Relaxed structures from a DFT study of atomic Ir adsorbed on Ir(111) precovered with 2.9 I per nm²

They can include metastable forms and reference structures, such as a clean host or a free molecule. Learned potentials proposed many of the starting structures, and made any amorphous part.

A slab (I3Ir97), relaxed in rev-vdW-DF2 with the first 64 atoms held:
100
Lattice="10.9144 0 0 -5.4572 9.4522 0 0 0 27.5" pbc="T T F"
Ir 1.364 0.788 6
Ir 4.093 0.788 6
Ir 6.822 0.788 6
Ir 9.55 0.788 6
Ir 0 3.151 6
Ir 2.729 3.151 6
Ir 5.457 3.151 6
Ir 8.186 3.151 6
Ir -1.364 5.514 6
Ir 1.364 5.514 6
Ir 4.093 5.514 6
Ir 6.822 5.514 6
Ir -2.729 7.877 6
Ir 0 7.877 6
Ir 2.729 7.877 6
Ir 5.457 7.877 6
Ir 0 0 8.228
Ir 2.729 0 8.228
Ir 5.457 0 8.228
Ir 8.186 0 8.228
Ir -1.364 2.363 8.228
Ir 1.364 2.363 8.228
Ir 4.093 2.363 8.228
Ir 6.822 2.363 8.228
Ir -2.729 4.726 8.228
Ir 0 4.726 8.228
Ir 2.729 4.726 8.228
Ir 5.457 4.726 8.228
Ir -4.093 7.089 8.228
Ir -1.364 7.089 8.228
Ir 1.364 7.089 8.228
Ir 4.093 7.089 8.228
Ir 0 1.575 10.456
Ir 2.729 1.575 10.456
Ir 5.457 1.575 10.456
Ir 8.186 1.575 10.456
Ir -1.364 3.938 10.456
Ir 1.364 3.938 10.456
Ir 4.093 3.938 10.456
Ir 6.822 3.938 10.456
Ir -2.729 6.301 10.456
Ir 0 6.301 10.456
Ir 2.729 6.301 10.456
Ir 5.457 6.301 10.456
Ir -4.093 8.665 10.456
Ir -1.364 8.665 10.456
Ir 1.364 8.665 10.456
Ir 4.093 8.665 10.456
Ir 1.364 0.788 12.684
Ir 4.093 0.788 12.684
Ir 6.822 0.788 12.684
Ir 9.55 0.788 12.684
Ir 0 3.151 12.684
Ir 2.729 3.151 12.684
Ir 5.457 3.151 12.684
Ir 8.186 3.151 12.684
Ir -1.364 5.514 12.684
Ir 1.364 5.514 12.684
Ir 4.093 5.514 12.684
Ir 6.822 5.514 12.684
Ir -2.729 7.877 12.684
Ir 0 7.877 12.684
Ir 2.729 7.877 12.684
Ir 5.457 7.877 12.684
Ir 2.728 0 14.905
Ir 8.206 0.002 14.943
Ir -1.353 2.357 14.906
Ir 1.368 2.36 14.907
Ir 4.091 2.357 14.889
Ir 6.835 2.357 14.902
Ir -2.716 4.718 14.902
Ir 0.009 4.707 14.943
Ir 2.731 4.718 14.907
Ir 5.477 4.715 14.924
Ir -4.088 7.094 14.889
Ir -1.357 7.081 14.895
Ir 1.374 7.083 14.882
Ir 4.101 7.091 14.907
Ir 0.011 9.45 14.895
Ir -5.452 9.45 14.907
Ir 2.773 1.526 17.117
Ir 5.439 1.55 17.07
Ir 8.182 1.526 17.1
Ir 0.005 1.573 17.086
Ir 4.11 3.929 17.072
Ir -1.323 3.966 17.1
Ir 6.782 3.961 17.112
Ir -2.716 6.33 17.07
Ir 0.017 6.316 17.081
Ir 2.734 6.298 17.071
Ir 5.474 6.291 17.072
Ir -4.027 8.65 17.119
Ir -1.316 8.637 17.088
Ir 1.36 8.643 17.081
Ir 1.393 3.961 17.151
Ir 4.087 8.629 17.151
Ir 1.201 0.878 19.181
I 8.175 3.157 19.3
I 1.762 3.326 19.779
I 4.813 8.628 19.781

A slab (I3Ir97), relaxed in rev-vdW-DF2 with the first 64 atoms held:
100
Lattice="10.9144 0 0 -5.4572 9.4522 0 0 0 27.5" pbc="T T F"
Ir 1.364 0.788 6
Ir 4.093 0.788 6
Ir 6.822 0.788 6
Ir 9.55 0.788 6
Ir 0 3.151 6
Ir 2.729 3.151 6
Ir 5.457 3.151 6
Ir 8.186 3.151 6
Ir -1.364 5.514 6
Ir 1.364 5.514 6
Ir 4.093 5.514 6
Ir 6.822 5.514 6
Ir -2.729 7.877 6
Ir 0 7.877 6
Ir 2.729 7.877 6
Ir 5.457 7.877 6
Ir 0 0 8.228
Ir 2.729 0 8.228
Ir 5.457 0 8.228
Ir 8.186 0 8.228
Ir -1.364 2.363 8.228
Ir 1.364 2.363 8.228
Ir 4.093 2.363 8.228
Ir 6.822 2.363 8.228
Ir -2.729 4.726 8.228
Ir 0 4.726 8.228
Ir 2.729 4.726 8.228
Ir 5.457 4.726 8.228
Ir -4.093 7.089 8.228
Ir -1.364 7.089 8.228
Ir 1.364 7.089 8.228
Ir 4.093 7.089 8.228
Ir 0 1.575 10.456
Ir 2.729 1.575 10.456
Ir 5.457 1.575 10.456
Ir 8.186 1.575 10.456
Ir -1.364 3.938 10.456
Ir 1.364 3.938 10.456
Ir 4.093 3.938 10.456
Ir 6.822 3.938 10.456
Ir -2.729 6.301 10.456
Ir 0 6.301 10.456
Ir 2.729 6.301 10.456
Ir 5.457 6.301 10.456
Ir -4.093 8.665 10.456
Ir -1.364 8.665 10.456
Ir 1.364 8.665 10.456
Ir 4.093 8.665 10.456
Ir 1.364 0.788 12.684
Ir 4.093 0.788 12.684
Ir 6.822 0.788 12.684
Ir 9.55 0.788 12.684
Ir 0 3.151 12.684
Ir 2.729 3.151 12.684
Ir 5.457 3.151 12.684
Ir 8.186 3.151 12.684
Ir -1.364 5.514 12.684
Ir 1.364 5.514 12.684
Ir 4.093 5.514 12.684
Ir 6.822 5.514 12.684
Ir -2.729 7.877 12.684
Ir 0 7.877 12.684
Ir 2.729 7.877 12.684
Ir 5.457 7.877 12.684
Ir 0.015 0.01 14.916
Ir -1.35 2.363 14.9
Ir 1.382 2.354 14.932
Ir 4.097 2.355 14.905
Ir 6.824 2.364 14.895
Ir -2.711 4.726 14.916
Ir 0.009 4.716 14.902
Ir 2.724 4.71 14.917
Ir 5.465 4.734 14.907
Ir -4.091 7.087 14.904
Ir -1.365 7.091 14.905
Ir 1.373 7.084 14.893
Ir 4.112 7.079 14.912
Ir -2.723 9.448 14.908
Ir 0 9.448 14.889
Ir 2.74 9.448 14.891
Ir -0.007 1.524 17.101
Ir 8.167 1.549 17.071
Ir 2.774 1.574 17.136
Ir 5.498 1.57 17.073
Ir 4.121 3.93 17.073
Ir 6.83 3.915 17.074
Ir -1.401 3.954 17.099
Ir 1.425 3.965 17.116
Ir -2.667 6.294 17.122
Ir 0.051 6.31 17.079
Ir 2.736 6.306 17.08
Ir 5.445 6.282 17.145
Ir -1.323 8.611 17.111
Ir -4.113 8.674 17.104
Ir 1.382 8.656 17.073
Ir 4.085 8.661 17.072
Ir -2.926 7.907 19.183
I -0.032 3.157 19.304
I 3.287 0.86 19.731
I 6.07 6.303 19.8

A slab (I3Ir97), relaxed in rev-vdW-DF2 with the first 64 atoms held:
100
Lattice="10.9144 0 0 -5.4572 9.4522 0 0 0 27.5" pbc="T T F"
Ir 1.364 0.788 6
Ir 4.093 0.788 6
Ir 6.822 0.788 6
Ir 9.55 0.788 6
Ir 0 3.151 6
Ir 2.729 3.151 6
Ir 5.457 3.151 6
Ir 8.186 3.151 6
Ir -1.364 5.514 6
Ir 1.364 5.514 6
Ir 4.093 5.514 6
Ir 6.822 5.514 6
Ir -2.729 7.877 6
Ir 0 7.877 6
Ir 2.729 7.877 6
Ir 5.457 7.877 6
Ir 0 0 8.228
Ir 2.729 0 8.228
Ir 5.457 0 8.228
Ir 8.186 0 8.228
Ir -1.364 2.363 8.228
Ir 1.364 2.363 8.228
Ir 4.093 2.363 8.228
Ir 6.822 2.363 8.228
Ir -2.729 4.726 8.228
Ir 0 4.726 8.228
Ir 2.729 4.726 8.228
Ir 5.457 4.726 8.228
Ir -4.093 7.089 8.228
Ir -1.364 7.089 8.228
Ir 1.364 7.089 8.228
Ir 4.093 7.089 8.228
Ir 0 1.575 10.456
Ir 2.729 1.575 10.456
Ir 5.457 1.575 10.456
Ir 8.186 1.575 10.456
Ir -1.364 3.938 10.456
Ir 1.364 3.938 10.456
Ir 4.093 3.938 10.456
Ir 6.822 3.938 10.456
Ir -2.729 6.301 10.456
Ir 0 6.301 10.456
Ir 2.729 6.301 10.456
Ir 5.457 6.301 10.456
Ir -4.093 8.665 10.456
Ir -1.364 8.665 10.456
Ir 1.364 8.665 10.456
Ir 4.093 8.665 10.456
Ir 1.364 0.788 12.684
Ir 4.093 0.788 12.684
Ir 6.822 0.788 12.684
Ir 9.55 0.788 12.684
Ir 0 3.151 12.684
Ir 2.729 3.151 12.684
Ir 5.457 3.151 12.684
Ir 8.186 3.151 12.684
Ir -1.364 5.514 12.684
Ir 1.364 5.514 12.684
Ir 4.093 5.514 12.684
Ir 6.822 5.514 12.684
Ir -2.729 7.877 12.684
Ir 0 7.877 12.684
Ir 2.729 7.877 12.684
Ir 5.457 7.877 12.684
Ir 1.383 2.349 14.913
Ir 4.101 2.353 14.903
Ir 6.832 2.359 14.911
Ir 9.552 2.353 14.906
Ir -2.724 4.733 14.891
Ir 0.009 4.721 14.892
Ir 2.74 4.727 14.881
Ir 5.466 4.732 14.911
Ir -4.089 7.085 14.909
Ir -1.366 7.09 14.907
Ir 1.375 7.097 14.909
Ir 4.112 7.09 14.931
Ir -2.728 9.446 14.907
Ir 0.005 9.442 14.906
Ir 2.735 9.448 14.893
Ir 5.46 9.436 14.904
Ir 0.025 1.589 17.061
Ir 2.74 1.599 17.146
Ir 5.466 1.591 17.065
Ir 8.197 1.609 17.118
Ir -1.347 3.944 17.071
Ir 1.374 3.939 17.077
Ir 4.099 3.932 17.068
Ir 6.844 3.933 17.073
Ir -2.654 6.272 17.128
Ir 0.043 6.264 17.083
Ir 2.73 6.255 17.072
Ir -1.346 8.609 17.109
Ir 1.349 8.638 17.108
Ir -4.106 8.692 17.101
Ir 4.121 8.654 17.108
Ir 5.456 6.269 17.151
Ir -2.945 7.893 19.179
I 8.19 0 19.328
I 3.232 0.856 19.729
I 6.053 6.283 19.807

A slab (I3Ir97), relaxed in rev-vdW-DF2 with the first 64 atoms held:
100
Lattice="10.9144 0 0 -5.4572 9.4522 0 0 0 27.5" pbc="T T F"
Ir 1.364 0.788 6
Ir 4.093 0.788 6
Ir 6.822 0.788 6
Ir 9.55 0.788 6
Ir 0 3.151 6
Ir 2.729 3.151 6
Ir 5.457 3.151 6
Ir 8.186 3.151 6
Ir -1.364 5.514 6
Ir 1.364 5.514 6
Ir 4.093 5.514 6
Ir 6.822 5.514 6
Ir -2.729 7.877 6
Ir 0 7.877 6
Ir 2.729 7.877 6
Ir 5.457 7.877 6
Ir 0 0 8.228
Ir 2.729 0 8.228
Ir 5.457 0 8.228
Ir 8.186 0 8.228
Ir -1.364 2.363 8.228
Ir 1.364 2.363 8.228
Ir 4.093 2.363 8.228
Ir 6.822 2.363 8.228
Ir -2.729 4.726 8.228
Ir 0 4.726 8.228
Ir 2.729 4.726 8.228
Ir 5.457 4.726 8.228
Ir -4.093 7.089 8.228
Ir -1.364 7.089 8.228
Ir 1.364 7.089 8.228
Ir 4.093 7.089 8.228
Ir 0 1.575 10.456
Ir 2.729 1.575 10.456
Ir 5.457 1.575 10.456
Ir 8.186 1.575 10.456
Ir -1.364 3.938 10.456
Ir 1.364 3.938 10.456
Ir 4.093 3.938 10.456
Ir 6.822 3.938 10.456
Ir -2.729 6.301 10.456
Ir 0 6.301 10.456
Ir 2.729 6.301 10.456
Ir 5.457 6.301 10.456
Ir -4.093 8.665 10.456
Ir -1.364 8.665 10.456
Ir 1.364 8.665 10.456
Ir 4.093 8.665 10.456
Ir 1.364 0.788 12.684
Ir 4.093 0.788 12.684
Ir 6.822 0.788 12.684
Ir 9.55 0.788 12.684
Ir 0 3.151 12.684
Ir 2.729 3.151 12.684
Ir 5.457 3.151 12.684
Ir 8.186 3.151 12.684
Ir -1.364 5.514 12.684
Ir 1.364 5.514 12.684
Ir 4.093 5.514 12.684
Ir 6.822 5.514 12.684
Ir -2.729 7.877 12.684
Ir 0 7.877 12.684
Ir 2.729 7.877 12.684
Ir 5.457 7.877 12.684
Ir 0.008 0.001 14.907
Ir 4.093 2.345 14.911
Ir 6.814 2.347 14.902
Ir -1.355 2.353 14.889
Ir 1.372 2.361 14.901
Ir -2.722 4.72 14.89
Ir 0.016 4.72 14.908
Ir 2.725 4.717 14.911
Ir 5.458 4.728 14.899
Ir -4.09 7.094 14.896
Ir -1.358 7.092 14.907
Ir 1.374 7.092 14.901
Ir 4.104 7.086 14.901
Ir -2.726 9.438 14.924
Ir 0.007 9.445 14.893
Ir 2.738 9.43 14.934
Ir -0.055 1.59 17.106
Ir 2.761 1.562 17.111
Ir 5.472 1.607 17.112
Ir 8.207 1.599 17.062
Ir -1.376 3.936 17.071
Ir 4.114 3.937 17.074
Ir 6.839 3.94 17.072
Ir 1.373 3.957 17.148
Ir -2.714 6.272 17.07
Ir 0.004 6.277 17.07
Ir 2.745 6.284 17.075
Ir 5.476 6.251 17.076
Ir -1.352 8.616 17.117
Ir 1.396 8.63 17.122
Ir -4.053 8.666 17.135
Ir 4.081 8.651 17.128
Ir 1.321 1.094 19.169
I 5.469 0.017 19.342
I 5.373 8.389 19.545
I 1.527 3.563 19.849
